Relaxed structures from a DFT study of these cases:
- O in place of one N atom in the top plane of the TiN(100) surface
- O in place of one N atom 2.1 Å below the TiN(100) surface
- O in place of one N atom 4.3 Å below the TiN(100) surface

They can include metastable forms, forms that only their symmetry keeps from distorting, and reference structures, such as a clean host or a free molecule. Many lattices were held, and may come from another functional. Learned potentials proposed many of the starting structures, and made any amorphous part.

A slab (47 N, 1 O and 48 Ti atoms), relaxed in rev-vdW-DF2 with the first 32 atoms held:
96
Lattice="8.4645 0 0 0 8.4645 0 0 0 24.1" pbc="T T F"
N 0 0 5.5
Ti 2.116 0 5.5
N 4.232 0 5.5
Ti 6.348 0 5.5
Ti 0 2.116 5.5
N 2.116 2.116 5.5
Ti 4.232 2.116 5.5
N 6.348 2.116 5.5
N 0 4.232 5.5
Ti 2.116 4.232 5.5
N 4.232 4.232 5.5
Ti 6.348 4.232 5.5
Ti 0 6.348 5.5
N 2.116 6.348 5.5
Ti 4.232 6.348 5.5
N 6.348 6.348 5.5
Ti 0 0 7.616
N 2.116 0 7.616
Ti 4.232 0 7.616
N 6.348 0 7.616
N 0 2.116 7.616
Ti 2.116 2.116 7.616
N 4.232 2.116 7.616
Ti 6.348 2.116 7.616
Ti 0 4.232 7.616
N 2.116 4.232 7.616
Ti 4.232 4.232 7.616
N 6.348 4.232 7.616
N 0 6.348 7.616
Ti 2.116 6.348 7.616
N 4.232 6.348 7.616
Ti 6.348 6.348 7.616
N 0 0.001 9.736
N 4.232 0 9.736
Ti 0 2.116 9.717
N 2.116 2.116 9.736
Ti 4.232 2.116 9.719
N 6.348 2.116 9.736
N 0 4.231 9.736
Ti 2.115 4.233 9.72
N 4.232 4.232 9.736
Ti 6.349 4.233 9.72
Ti 0 6.348 9.736
N 2.117 6.348 9.736
Ti 4.232 6.348 9.717
N 6.347 6.348 9.736
Ti 2.115 8.463 9.72
Ti 6.349 8.463 9.72
N 2.116 0 11.812
N 6.348 0 11.812
N 0 2.116 11.809
N 4.232 2.116 11.806
N 2.116 4.232 11.812
N 6.348 4.232 11.812
N 0 6.348 11.818
N 4.232 6.348 11.809
Ti 0 -0.001 11.865
Ti 4.232 0.008 11.862
Ti 2.124 2.116 11.862
Ti 6.34 2.116 11.863
Ti 0 4.232 11.865
Ti 4.232 4.224 11.863
Ti 2.116 6.348 11.865
Ti 6.349 6.348 11.865
Ti 0 2.116 13.904
Ti 4.232 2.116 13.897
Ti 2.101 4.247 13.914
Ti 6.363 4.247 13.914
Ti 0 6.348 13.885
Ti 4.232 6.348 13.904
Ti 2.101 8.449 13.914
Ti 6.363 8.449 13.914
N 0 0.002 13.97
N 4.232 0.005 13.96
N 2.122 2.116 13.96
N 6.342 2.116 13.96
N 0 4.23 13.969
N 4.232 4.226 13.96
N 2.118 6.348 13.97
N 6.346 6.348 13.969
Ti 4.232 0.028 15.931
Ti -0.001 0.096 15.938
Ti 2.145 2.115 15.931
Ti 6.319 2.116 15.931
Ti 0 4.135 15.938
Ti 4.232 4.203 15.931
Ti 2.212 6.348 15.938
Ti 6.251 6.348 15.938
N 0 2.116 16.112
N 4.232 2.116 16.116
N 2.101 4.247 16.125
N 6.363 4.247 16.125
O 0 6.348 16.095
N 4.232 6.348 16.112
N 2.101 8.449 16.125
N 6.363 8.449 16.125

A slab (47 N, 1 O and 48 Ti atoms), relaxed in rev-vdW-DF2 with the first 32 atoms held:
96
Lattice="8.4645 0 0 0 8.4645 0 0 0 24.1" pbc="T T F"
N 0 0 5.5
Ti 2.116 0 5.5
N 4.232 0 5.5
Ti 6.348 0 5.5
Ti 0 2.116 5.5
N 2.116 2.116 5.5
Ti 4.232 2.116 5.5
N 6.348 2.116 5.5
N 0 4.232 5.5
Ti 2.116 4.232 5.5
N 4.232 4.232 5.5
Ti 6.348 4.232 5.5
Ti 0 6.348 5.5
N 2.116 6.348 5.5
Ti 4.232 6.348 5.5
N 6.348 6.348 5.5
Ti 0 0 7.616
N 2.116 0 7.616
Ti 4.232 0 7.616
N 6.348 0 7.616
N 0 2.116 7.616
Ti 2.116 2.116 7.616
N 4.232 2.116 7.616
Ti 6.348 2.116 7.616
Ti 0 4.232 7.616
N 2.116 4.232 7.616
Ti 4.232 4.232 7.616
N 6.348 4.232 7.616
N 0 6.348 7.616
Ti 2.116 6.348 7.616
N 4.232 6.348 7.616
Ti 6.348 6.348 7.616
N 0 0 9.736
Ti 2.116 0.004 9.719
N 4.232 0 9.736
Ti 6.348 0.006 9.722
N 2.116 2.116 9.735
Ti 4.238 2.116 9.722
N 6.348 2.116 9.737
Ti 8.459 2.116 9.722
N 0 4.233 9.736
Ti 2.116 4.229 9.719
N 4.232 4.233 9.736
Ti 6.348 4.226 9.722
N 2.116 6.348 9.724
Ti 4.236 6.348 9.719
N 6.348 6.348 9.735
Ti 8.461 6.348 9.719
Ti 2.116 6.348 11.749
N 6.348 0.002 11.817
N 4.234 2.116 11.817
N 8.463 2.116 11.816
N 2.116 4.237 11.825
N 6.348 4.231 11.816
N 0.004 6.348 11.825
N 4.228 6.348 11.825
N 2.116 8.46 11.825
Ti 2.116 2.116 11.852
Ti 6.348 2.116 11.863
Ti 0.011 4.244 11.863
Ti 4.221 4.244 11.863
Ti 6.348 6.348 11.852
Ti 0.011 8.453 11.862
Ti 4.221 8.453 11.863
Ti 2.116 0.09 13.926
Ti 0.006 2.116 13.917
Ti 4.227 2.116 13.917
Ti 2.116 4.143 13.926
Ti 6.349 4.238 13.917
Ti 4.322 6.349 13.926
Ti 8.375 6.349 13.926
Ti 6.349 8.459 13.917
N 2.116 2.116 13.958
N 6.349 2.116 13.972
N 0.009 4.241 13.968
N 4.224 4.241 13.968
O 2.116 6.349 13.96
N 6.349 6.349 13.958
N 0.009 8.456 13.968
N 4.224 8.456 13.968
Ti 6.348 2.116 15.947
Ti 0.01 4.242 15.946
Ti 4.223 4.242 15.946
Ti 0.01 8.456 15.946
Ti 4.223 8.455 15.946
Ti 2.116 2.116 15.958
Ti 2.116 6.349 15.965
Ti 6.349 6.349 15.958
N 6.349 0.004 16.117
N 4.236 2.116 16.117
N 8.46 2.116 16.117
N 2.116 4.243 16.117
N 6.348 4.228 16.117
N 0.011 6.349 16.117
N 4.222 6.349 16.117
N 2.116 8.454 16.117

A slab (47 N, 1 O and 48 Ti atoms), relaxed in rev-vdW-DF2 with the first 32 atoms held:
96
Lattice="8.4645 0 0 0 8.4645 0 0 0 24.1" pbc="T T F"
N 0 0 5.5
Ti 2.116 0 5.5
N 4.232 0 5.5
Ti 6.348 0 5.5
Ti 0 2.116 5.5
N 2.116 2.116 5.5
Ti 4.232 2.116 5.5
N 6.348 2.116 5.5
N 0 4.232 5.5
Ti 2.116 4.232 5.5
N 4.232 4.232 5.5
Ti 6.348 4.232 5.5
Ti 0 6.348 5.5
N 2.116 6.348 5.5
Ti 4.232 6.348 5.5
N 6.348 6.348 5.5
Ti 0 0 7.616
N 2.116 0 7.616
Ti 4.232 0 7.616
N 6.348 0 7.616
N 0 2.116 7.616
Ti 2.116 2.116 7.616
N 4.232 2.116 7.616
Ti 6.348 2.116 7.616
Ti 0 4.232 7.616
N 2.116 4.232 7.616
Ti 4.232 4.232 7.616
N 6.348 4.232 7.616
N 0 6.348 7.616
Ti 2.116 6.348 7.616
N 4.232 6.348 7.616
Ti 6.348 6.348 7.616
Ti 4.232 2.116 9.64
Ti 2.121 0.005 9.726
N 4.232 0.005 9.745
Ti 6.343 0.005 9.726
Ti 0 2.116 9.706
N 2.121 2.116 9.745
N 6.344 2.116 9.745
N 0 4.234 9.737
Ti 2.121 4.227 9.726
N 4.232 4.228 9.745
Ti 6.343 4.227 9.726
Ti 0 6.348 9.719
N 2.114 6.348 9.737
Ti 4.232 6.348 9.706
N 6.35 6.348 9.737
N 0 8.463 9.737
N 2.124 0.008 11.817
N 6.341 0.008 11.817
N 0 2.116 11.816
O 4.232 2.116 11.812
N 2.124 4.225 11.817
N 6.341 4.225 11.817
N 0 6.349 11.815
N 4.232 6.349 11.816
Ti 2.029 2.116 11.869
Ti 6.436 2.116 11.869
Ti 0 4.239 11.864
Ti 4.232 4.32 11.869
Ti 2.109 6.349 11.864
Ti 6.355 6.349 11.864
Ti 4.232 8.377 11.869
Ti 0 8.458 11.864
Ti 2.131 0.015 13.911
Ti 6.334 0.015 13.911
Ti 0 2.116 13.927
Ti 2.131 4.218 13.911
Ti 6.334 4.218 13.911
Ti 0 6.349 13.916
Ti 4.232 6.349 13.927
N 2.114 2.116 13.966
Ti 4.232 2.116 13.981
N 6.351 2.116 13.966
N 0 4.234 13.973
N 4.232 4.235 13.966
N 2.114 6.349 13.973
N 6.35 6.349 13.973
N 0 8.463 13.973
N 4.232 8.463 13.966
Ti 2.114 2.116 15.948
Ti 6.351 2.116 15.948
Ti 0 4.241 15.943
Ti 4.233 4.235 15.948
Ti 2.107 6.349 15.943
Ti 6.358 6.349 15.943
Ti 0 8.456 15.943
Ti 4.232 8.463 15.948
N 0 2.116 16.115
N 4.232 2.116 16.123
N 2.115 4.234 16.116
N 6.35 4.234 16.116
N 0 6.349 16.116
N 4.232 6.349 16.115
N 2.115 8.464 16.116
N 6.35 8.464 16.116
